Relaxed surfaces of NbVO5 (P4/nmm)

Miller indices refer to the conventional cell with roughly a = 6.9 Å, c = 4.2 Å. A slab's termination, or an adsorbate's site, needn't be the most stable one. Unless it was free, the lattice is the bulk crystal's, which may come from another functional.

A (001) slab with OH added as an adsorbate (1 H, 4 Nb, 21 O and 4 V atoms, net moment 1 μB), relaxed in r2SCAN with the first 20 atoms held:
30
Lattice="6.7633 0 0 0 6.7633 0 0 0 24.9059" pbc="T T F"
O 5.072 5.072 6.03
Nb 5.072 5.072 7.716
O 5.072 0.309 8.068
O 5.072 3.073 8.068
O 0.309 5.072 8.068
O 3.073 5.072 8.068
V 5.072 1.691 9.039
V 1.691 5.072 9.039
O 3.622 1.691 9.98
O 6.523 1.691 9.98
O 1.691 3.622 9.98
O 1.691 6.523 9.98
O 5.072 5.072 10.206
Nb 1.691 1.691 10.466
Nb 5.072 5.072 11.94
O 1.691 1.691 12.2
O 5.072 0.241 12.426
O 5.072 3.141 12.426
O 0.241 5.072 12.426
O 3.141 5.072 12.426
V 5.075 1.691 13.354
V 1.709 5.054 13.373
O 6.465 1.628 14.33
O 3.695 1.657 14.335
O 1.721 3.669 14.334
O 5.607 5.024 14.327
O 1.693 6.425 14.355
Nb 1.701 1.679 14.683
H 5.89 5.877 14.708
O 1.694 1.675 16.371

A (001) slab with OH added as an adsorbate (1 H, 4 Nb, 21 O and 4 V atoms, net moment 1 μB), relaxed in r2SCAN with the first 20 atoms held:
30
Lattice="6.7633 0 0 0 6.7633 0 0 0 24.9059" pbc="T T F"
O 5.072 5.072 6.03
Nb 5.072 5.072 7.716
O 5.072 0.309 8.068
O 5.072 3.073 8.068
O 0.309 5.072 8.068
O 3.073 5.072 8.068
V 5.072 1.691 9.039
V 1.691 5.072 9.039
O 3.622 1.691 9.98
O 6.523 1.691 9.98
O 1.691 3.622 9.98
O 1.691 6.523 9.98
O 5.072 5.072 10.206
Nb 1.691 1.691 10.466
Nb 5.072 5.072 11.94
O 1.691 1.691 12.2
O 5.072 0.241 12.426
O 5.072 3.141 12.426
O 0.241 5.072 12.426
O 3.141 5.072 12.426
V 5.056 1.688 13.355
V 1.694 5.096 13.365
O 6.451 1.614 14.298
O 3.633 1.723 14.269
O 1.758 3.71 14.346
O 1.658 6.502 14.304
Nb 1.668 1.729 14.797
O 2.33 1.284 16.409
O 0.609 2.51 16.398
H 1.142 3.104 16.946

A (001) slab with OH added as an adsorbate (1 H, 4 Nb, 21 O and 4 V atoms, net moment 0.7 μB), relaxed in r2SCAN with the first 20 atoms held:
30
Lattice="6.7633 0 0 0 6.7633 0 0 0 24.9059" pbc="T T F"
O 5.072 5.072 6.03
Nb 5.072 5.072 7.716
O 5.072 0.309 8.068
O 5.072 3.073 8.068
O 0.309 5.072 8.068
O 3.073 5.072 8.068
V 5.072 1.691 9.039
V 1.691 5.072 9.039
O 3.622 1.691 9.98
O 6.523 1.691 9.98
O 1.691 3.622 9.98
O 1.691 6.523 9.98
O 5.072 5.072 10.206
Nb 1.691 1.691 10.466
Nb 5.072 5.072 11.94
O 1.691 1.691 12.2
O 5.072 0.241 12.426
O 5.072 3.141 12.426
O 0.241 5.072 12.426
O 3.141 5.072 12.426
V 1.691 5.065 13.327
V 5.069 1.699 13.351
O 3.628 1.713 14.332
O 6.502 1.718 14.345
O 1.688 3.675 14.303
O 1.692 6.477 14.259
Nb 1.689 1.686 14.53
O 1.647 0.977 16.37
O 1.547 2.4 16.625
H 0.601 2.52 16.821

A (001) slab with OH added as an adsorbate (1 H, 4 Nb, 21 O and 4 V atoms, net moment 0.7 μB), relaxed in r2SCAN with the first 20 atoms held:
30
Lattice="6.7633 0 0 0 6.7633 0 0 0 24.9059" pbc="T T F"
O 5.072 5.072 6.03
Nb 5.072 5.072 7.716
O 5.072 0.309 8.068
O 5.072 3.073 8.068
O 0.309 5.072 8.068
O 3.073 5.072 8.068
V 5.072 1.691 9.039
V 1.691 5.072 9.039
O 3.622 1.691 9.98
O 6.523 1.691 9.98
O 1.691 3.622 9.98
O 1.691 6.523 9.98
O 5.072 5.072 10.206
Nb 1.691 1.691 10.466
Nb 5.072 5.072 11.94
O 1.691 1.691 12.2
O 5.072 0.241 12.426
O 5.072 3.141 12.426
O 0.241 5.072 12.426
O 3.141 5.072 12.426
V 5.072 1.691 13.343
V 1.691 5.07 13.349
O 3.679 1.691 14.318
O 6.465 1.693 14.32
O 1.693 3.625 14.317
O 1.69 6.51 14.324
Nb 1.69 1.689 14.488
O 1.689 1.638 16.395
O 1.722 2.852 17.161
H 1.701 2.476 18.052

A (001) slab (4 Nb, 20 O and 4 V atoms), relaxed in HSE06+D4 with the first 20 atoms held:
28
Lattice="6.7633 0 0 0 6.7633 0 0 0 24.9059" pbc="T T F"
O 5.072 5.072 6.03
Nb 5.072 5.072 7.716
O 5.072 0.309 8.068
O 5.072 3.073 8.068
O 0.309 5.072 8.068
O 3.073 5.072 8.068
V 5.072 1.691 9.039
V 1.691 5.072 9.039
O 3.622 1.691 9.98
O 6.523 1.691 9.98
O 1.691 3.622 9.98
O 1.691 6.523 9.98
O 5.072 5.072 10.206
Nb 1.691 1.691 10.466
Nb 5.072 5.072 11.94
O 1.691 1.691 12.2
O 5.072 0.241 12.426
O 5.072 3.141 12.426
O 0.241 5.072 12.426
O 3.141 5.072 12.426
V 5.072 1.691 13.348
V 1.691 5.072 13.348
O 3.693 1.691 14.299
O 6.452 1.691 14.299
O 1.691 3.693 14.299
O 1.691 6.452 14.299
Nb 1.691 1.691 14.644
O 1.691 1.691 16.315
